Relaxed surfaces of BaSr2As2O8 (R-3m)

Miller indices refer to the conventional cell with roughly a = 5.7 Å, c = 20.4 Å. A slab's termination, or an adsorbate's site, needn't be the most stable one. Unless it was free, the lattice is the bulk crystal's, which may come from another functional.

A (0001) slab (4 As, 2 Ba, 16 O and 4 Sr atoms), relaxed in r2SCAN with the first 10 atoms held:
26
Lattice="5.6376 0 0 -2.8188 4.8823 0 0 0 27.8731" pbc="T T F"
As 0 0 12.08
O 0 1.591 12.659
O -1.441 4.087 12.659
O 1.441 4.087 12.659
Sr 2.819 1.627 13.157
Sr 0 3.255 14.716
O 1.378 0.796 15.214
O 4.26 0.796 15.214
O 2.819 3.291 15.214
As 0 0 15.793
Sr 0 0 8.079
O 2.819 0.052 8.355
O 1.454 2.415 8.355
O 4.184 2.415 8.355
As 2.819 1.627 8.961
O 0 0 10.391
Ba 0 3.255 10.47
O 2.819 1.627 10.664
O 0 3.255 17.209
Ba 2.819 1.627 17.403
O 0 0 17.482
As 0 3.255 18.912
O -1.365 2.467 19.518
O 1.365 2.467 19.518
O 0 4.831 19.518
Sr 0 0 19.795

A (01-15) slab (8 As, 4 Ba, 32 O and 8 Sr atoms), relaxed in r2SCAN with the first 20 atoms held:
52
Lattice="5.6376 0 0 2.8188 10.6147 0 0 0 27.5078" pbc="T T F"
O 2.819 3.222 11.753
As 5.638 7.757 12.042
Sr 5.638 3.57 12.111
Ba 2.819 10.001 12.186
As 2.819 1.63 12.331
Sr 2.819 5.818 12.261
O 5.638 6.166 12.62
O 1.441 1.393 13.286
O 4.197 1.393 13.286
O 5.638 8.843 13.338
O 1.441 4.252 14.222
O 4.197 4.252 14.222
O 2.819 7.417 14.17
O 2.819 10.094 14.888
As 2.819 4.015 15.177
Sr 5.638 10.442 15.246
Ba 5.638 6.258 15.321
Sr 5.638 2.075 15.396
As 2.819 8.502 15.466
O 2.819 2.423 15.755
O 5.638 4.307 7.938
O 1.447 1.005 8.108
O 4.191 1.005 8.108
O 5.638 7.124 8.529
As 5.638 0.828 8.927
Ba 2.819 3.109 8.883
As 5.638 5.5 9.093
Sr 5.638 9.741 9.113
Sr 2.819 7.303 9.227
O 2.819 9.758 9.352
O 1.41 5.285 10.052
O 4.228 5.285 10.052
O 5.638 1.802 10.325
O 2.819 0.5 11.083
O 4.25 8.002 11.117
O 7.025 8.002 11.117
O 2.819 5.145 16.425
O 4.207 8.257 16.391
O 7.069 8.257 16.391
O 5.638 3.843 17.183
O 1.41 0.36 17.456
O 4.228 0.36 17.456
O 5.638 6.501 18.156
Sr 5.638 8.957 18.28
As 5.638 0.145 18.415
Sr 2.819 6.519 18.395
Ba 2.819 2.536 18.625
As 5.638 4.817 18.581
O 2.819 9.136 18.978
O 1.447 4.64 19.4
O 4.191 4.64 19.4
O 5.638 1.338 19.57

A (01-18) slab (10 As, 5 Ba, 40 O and 10 Sr atoms), relaxed in r2SCAN with the first 25 atoms held:
65
Lattice="5.6376 0 0 0 14.6957 0 0 0 27.8618" pbc="T T F"
O 2.819 7.279 12.061
As 2.819 5.601 12.286
O 1.378 12.084 12.429
O 4.26 12.084 12.429
O 2.819 2.062 12.544
Sr 0 7.542 12.486
O 0 0.491 13.053
Sr 2.819 9.707 13.112
O 1.441 5.164 13.168
O 4.197 5.164 13.168
As 0 11.648 13.311
O 0 9.97 13.536
Ba 2.819 13.809 13.931
O 0 2.954 14.326
As 0 1.275 14.551
Sr 2.819 3.217 14.75
O 1.441 7.759 14.693
O 4.197 7.759 14.693
O 0 12.432 14.809
O 2.819 10.862 15.318
O 1.378 0.839 15.433
O 4.26 0.839 15.433
Sr 0 5.381 15.376
As 2.819 7.323 15.576
O 2.819 5.644 15.8
O 1.447 5.983 8.019
O 4.191 5.983 8.019
O 0 9.306 8.489
Sr 2.819 3.952 8.621
As 0 5.657 8.81
O 0 3.968 9.011
Ba 2.819 7.843 9.222
O 0 11.874 9.739
As 0 10.153 9.911
O 1.43 1.61 10.166
O 4.208 1.61 10.166
O 0 6.445 10.328
Sr 2.819 11.822 10.455
O 2.819 4.765 10.826
O 1.409 9.729 10.798
O 4.229 9.729 10.798
Sr 0 14.237 10.847
As 2.819 1.266 11.039
O 2.819 14.24 11.192
Ba 0 3.463 11.573
Ba 0 9.461 16.289
O 2.819 13.379 16.67
As 2.819 11.657 16.823
O 2.819 8.159 17.036
Sr 0 13.382 17.014
O 1.409 3.194 17.063
O 4.229 3.194 17.063
Sr 2.819 1.102 17.407
O 0 6.478 17.533
O 1.43 11.314 17.696
O 4.208 11.314 17.696
As 0 2.77 17.951
O 0 1.049 18.123
Ba 2.819 5.08 18.64
O 0 8.955 18.851
As 0 7.267 19.052
Sr 2.819 8.971 19.24
O 0 3.617 19.373
O 1.447 6.94 19.843
O 4.191 6.94 19.843

A (11-23) slab (8 As, 4 Ba, 32 O and 8 Sr atoms), relaxed in r2SCAN with the first 26 atoms held:
52
Lattice="7.5533 0 0 2.1039 9.5352 0 0 0 27.7898" pbc="T T F"
Sr 1.675 4.63 11.588
O 3.168 9.263 11.778
As 3.348 7.594 12
O 6.655 4.346 12.134
O 7.731 9.108 12.075
O 3.922 4.134 12.54
Ba 3.346 0.928 12.593
O 4.873 7.258 12.645
O 1.064 2.284 13.11
O 2.14 7.046 13.052
As 5.447 3.798 13.185
O 5.627 2.129 13.407
Sr 7.12 6.762 13.597
Sr 7.124 0.095 14.193
O 1.064 4.728 14.383
As 1.244 3.059 14.604
O 5.627 4.573 14.68
O 6.655 9.346 14.738
O 3.922 9.134 15.144
Ba 3.346 5.928 15.197
O 2.769 2.722 15.25
O 7.589 2.511 15.656
O 8.618 7.283 15.714
As 5.447 8.798 15.79
O 5.627 7.129 16.012
Sr 5.016 2.226 16.202
O 2.935 1.538 8.118
Sr 3.782 9.237 9.23
O 3.069 4.218 9.314
As 3.178 2.538 9.428
O 8.737 9.056 9.582
O 5.974 8.443 9.982
Ba 5.292 5.457 10.129
O 4.639 2.239 10.279
O 1.819 2.118 10.452
O 3.23 6.86 10.489
As 7.572 8.297 10.544
O 7.715 6.628 10.869
Sr 6.902 1.607 11.116
Sr 7.343 5.25 16.674
O 6.529 0.228 16.921
As 8.777 8.095 17.245
O 4.872 4.739 17.338
O 5.565 9.532 17.301
O 2.053 4.618 17.51
Ba 1.399 1.399 17.661
O 2.821 7.948 17.808
O 7.612 7.336 18.208
As 3.514 4.318 18.361
O 3.622 2.638 18.476
Sr 5.013 7.155 18.56
O 3.757 5.318 19.672
